Relaxed structures: Fm-3m LiBr(110) on Fddd InOF(100)

4 cells of LiBr(110) on 2 of InOF(100), with [1-12] along [01-1]; the film is strained by +3.7% and −1.3% in the plane and −0.4% along its normal. The learned potential PET-MAD placed the film on the substrate, for up to three pairs of terminations. DFT then relaxed up to 6 Å on each side of the interface, with the rest of the substrate held and the rest of the film rigid, and the same atoms of each slab alone.

The interface (40 Br, 44 F, 44 In, 40 Li and 44 O atoms), relaxed in r2SCAN+rVV10:
212
Lattice="6.6107 0 0 -2.5734 12.9685 0 0 0 53.76" pbc="T T F"
F 1.167 0.88 7.345
F -0.12 7.365 7.345
In 1.622 1.986 8.887
O 3.797 2.24 8.871
In 0.335 8.47 8.887
O 2.511 8.724 8.871
O 1.707 4.08 8.982
O 0.42 10.565 8.982
In 3.78 4.215 9.344
In 2.494 10.7 9.344
F -0.969 5.085 9.471
F -2.255 11.57 9.471
F -0.238 1.673 9.9
F -1.525 8.157 9.9
O 2.239 0.848 10.635
In 4.409 1.276 10.621
In 0.893 5.169 10.582
O 0.952 7.332 10.635
In 3.122 7.76 10.621
In -0.394 11.653 10.582
O 3.117 5.634 10.731
O 1.83 12.118 10.731
F 4.416 3.374 11.39
F 3.129 9.858 11.39
F 1.043 3.311 11.641
F -0.244 9.795 11.641
O 5.526 0.945 12.426
In 1.074 1.32 12.381
O -0.235 5.61 12.392
O 4.239 7.429 12.426
In -0.213 7.805 12.381
O -1.522 12.094 12.392
In 4.233 5.269 12.527
In 2.947 11.753 12.527
F 2.996 1.722 13.242
F 1.709 8.207 13.242
F 2.338 4.923 13.368
F 1.051 11.408 13.368
In 4.902 1.944 14.185
O 0.436 2.356 14.185
O 4.888 4.129 14.185
In 0.422 4.54 14.185
In 3.615 8.429 14.185
O -0.85 8.84 14.185
O 3.601 10.613 14.185
In -0.865 11.024 14.185
F 1.653 0 15.065
F 4.958 0 15.065
F 0.366 6.484 15.065
F 3.671 6.484 15.065
In 1.597 1.944 15.946
O 3.742 2.356 15.946
O 1.582 4.129 15.946
In 3.727 4.54 15.946
In 0.31 8.429 15.946
O 2.455 8.84 15.946
O 0.296 10.613 15.946
In 2.441 11.024 15.946
F -0.322 1.621 16.827
F -0.965 4.863 16.827
F -1.608 8.105 16.827
F -2.252 11.348 16.827
O 2.226 0.886 17.707
In 4.371 1.298 17.707
In 0.953 5.187 17.707
O 3.098 5.598 17.707
O 0.939 7.371 17.707
In 3.084 7.782 17.707
In -0.334 11.671 17.707
O 1.812 12.082 17.707
F 1.009 3.242 18.588
F 4.315 3.242 18.588
F -0.277 9.726 18.588
F 3.028 9.726 18.588
O 5.531 0.886 19.469
In 1.065 1.298 19.469
In 4.259 5.187 19.469
O -0.207 5.598 19.469
O 4.244 7.371 19.469
In -0.221 7.782 19.469
In 2.972 11.671 19.469
O -1.494 12.082 19.469
F 2.984 1.621 20.349
F 2.34 4.863 20.349
F 1.697 8.105 20.349
F 1.054 11.348 20.349
In 4.902 1.944 21.23
O 0.436 2.356 21.23
O 4.888 4.129 21.23
In 0.422 4.54 21.23
In 3.615 8.429 21.23
O -0.85 8.84 21.23
O 3.601 10.613 21.23
In -0.865 11.024 21.23
F 2.446 12.96 22.032
F 0.331 6.491 22.057
F 3.686 6.511 22.175
F -0.952 12.931 22.209
In 2.382 11.035 22.91
In 1.617 1.961 23.011
O 3.778 2.358 23.013
O 1.612 4.137 22.98
In 3.742 4.54 23.016
In 0.346 8.413 22.955
O 2.48 8.853 22.982
O 0.26 10.589 22.973
F -0.914 4.736 23.769
F -0.286 1.58 23.92
F -1.534 8.102 23.946
F 4.261 11.158 23.974
O 1.763 12.082 24.643
O 0.99 7.339 24.678
In 3.113 7.739 24.717
In -0.333 11.688 24.731
O 2.273 0.969 24.792
In 0.942 5.135 24.77
O 3.111 5.574 24.803
In 4.37 1.39 24.851
F 1.064 3.216 25.643
F -0.166 9.742 25.653
F 4.262 3.287 25.838
F 2.778 9.608 25.752
In 3.178 11.669 26.136
In -0.34 7.756 26.296
In 0.882 1.263 26.423
O -0.278 5.6 26.402
O -1.453 12.133 26.38
O 5.45 0.773 26.506
O 4.212 7.494 26.547
In 4.248 5.274 26.624
F 2.456 4.715 27.616
Li 3.321 8.982 27.552
Li 0.73 5.232 28.044
F 3.117 10.816 28.021
Br 1.198 7.897 28.345
Br 0.914 2.076 28.85
Br 4.992 5.211 29.232
Br 0.184 11.622 29.171
Li 2.526 12.156 29.151
Li 2.882 3.732 29.289
Li 1.811 0.118 31.009
Br 3.918 1.996 31.011
Br 1.59 5.148 31.019
Li 0.926 10.168 31.131
Br -0.985 8.423 31.166
Li -0.635 3.565 31.326
Br 3.555 11.73 31.263
Li 3.7 6.768 31.398
Li 0.269 6.931 32.938
Br 2.409 8.43 32.935
Li 4.986 0.324 32.984
Br 0.55 1.967 32.96
Li 2.68 3.505 32.964
Li 4.614 10.022 32.962
Br 4.837 5.166 33.05
Br 0.214 11.707 33.073
Li 1.639 0.327 34.943
Br 3.797 1.948 34.943
Li -0.657 3.569 34.943
Br 1.501 5.19 34.943
Li 3.658 6.811 34.943
Br -0.795 8.433 34.943
Li 1.362 10.054 34.943
Br 3.519 11.675 34.943
Li 4.945 0.327 36.86
Br 0.491 1.948 36.86
Li 2.649 3.569 36.86
Br 4.806 5.19 36.86
Li 0.353 6.811 36.86
Br 2.51 8.433 36.86
Li -1.943 10.054 36.86
Br 0.214 11.675 36.86
Li 1.639 0.327 38.777
Br 3.797 1.948 38.777
Li -0.657 3.569 38.777
Br 1.501 5.19 38.777
Li 3.658 6.811 38.777
Br -0.795 8.433 38.777
Li 1.362 10.054 38.777
Br 3.519 11.675 38.777
Li 4.945 0.327 40.694
Br 0.491 1.948 40.694
Li 2.649 3.569 40.694
Br 4.806 5.19 40.694
Li 0.353 6.811 40.694
Br 2.51 8.433 40.694
Li -1.943 10.054 40.694
Br 0.214 11.675 40.694
Li 1.634 0.335 42.495
Li -0.662 3.577 42.495
Li 3.653 6.819 42.495
Li 1.357 10.061 42.495
Br 3.798 1.947 42.584
Br 1.502 5.19 42.584
Br -0.794 8.432 42.584
Br 3.521 11.674 42.584
Br 0.491 1.952 44.476
Br 4.805 5.194 44.476
Br 2.509 8.436 44.476
Br 0.213 11.678 44.476
Li 4.945 0.335 44.725
Li 2.649 3.577 44.725
Li 0.353 6.819 44.725
Li -1.943 10.061 44.725
Li 1.64 0.334 46.051
Li -0.656 3.576 46.051
Li 3.658 6.818 46.051
Li 1.362 10.06 46.051
Br 3.794 1.95 46.448
Br 1.498 5.193 46.448
Br -0.798 8.435 46.448
Br 3.516 11.677 46.448

The strained slab of Fm-3m LiBr(110) alone (40 Br and 40 Li atoms), relaxed in r2SCAN+rVV10:
80
Lattice="6.6107 0 0 -2.5734 12.9685 0 0 0 30.72" pbc="T T F"
Br 0.498 1.931 6.732
Br 4.813 5.173 6.732
Br 2.517 8.415 6.732
Br 0.221 11.657 6.732
Li 4.951 0.312 7.126
Li 2.655 3.554 7.126
Li 0.359 6.796 7.126
Li -1.937 10.038 7.126
Li 1.65 0.315 8.46
Li -0.646 3.557 8.46
Li 3.668 6.799 8.46
Li 1.372 10.041 8.46
Br 3.807 1.933 8.706
Br 1.511 5.175 8.706
Br -0.785 8.418 8.706
Br 3.53 11.66 8.706
Br 0.502 1.927 10.591
Br 4.817 5.169 10.591
Br 2.521 8.412 10.591
Br 0.225 11.654 10.591
Li 4.953 0.313 10.674
Li 2.657 3.555 10.674
Li 0.361 6.797 10.674
Li -1.935 10.039 10.674
Li 1.651 0.307 12.482
Br 3.808 1.928 12.482
Li -0.645 3.549 12.482
Br 1.512 5.17 12.482
Li 3.669 6.791 12.482
Br -0.784 8.412 12.482
Li 1.373 10.033 12.482
Br 3.531 11.654 12.482
Li 4.956 0.307 14.399
Br 0.503 1.928 14.399
Li 2.66 3.549 14.399
Br 4.817 5.17 14.399
Li 0.364 6.791 14.399
Br 2.521 8.412 14.399
Li -1.932 10.033 14.399
Br 0.225 11.654 14.399
Li 1.651 0.307 16.316
Br 3.808 1.928 16.316
Li -0.645 3.549 16.316
Br 1.512 5.17 16.316
Li 3.669 6.791 16.316
Br -0.784 8.412 16.316
Li 1.373 10.033 16.316
Br 3.531 11.654 16.316
Li 4.956 0.307 18.233
Br 0.503 1.928 18.233
Li 2.66 3.549 18.233
Br 4.817 5.17 18.233
Li 0.364 6.791 18.233
Br 2.521 8.412 18.233
Li -1.932 10.033 18.233
Br 0.225 11.654 18.233
Li 1.646 0.315 20.034
Li -0.65 3.557 20.034
Li 3.664 6.799 20.034
Li 1.368 10.041 20.034
Br 3.809 1.927 20.123
Br 1.513 5.169 20.123
Br -0.783 8.411 20.123
Br 3.532 11.653 20.123
Br 0.502 1.931 22.015
Br 4.817 5.173 22.015
Br 2.521 8.416 22.015
Br 0.225 11.658 22.015
Li 4.957 0.314 22.264
Li 2.66 3.557 22.264
Li 0.365 6.799 22.264
Li -1.932 10.041 22.264
Li 1.651 0.314 23.59
Li -0.645 3.556 23.59
Li 3.67 6.798 23.59
Li 1.374 10.04 23.59
Br 3.805 1.93 23.988
Br 1.509 5.172 23.988
Br -0.787 8.414 23.988
Br 3.528 11.656 23.988
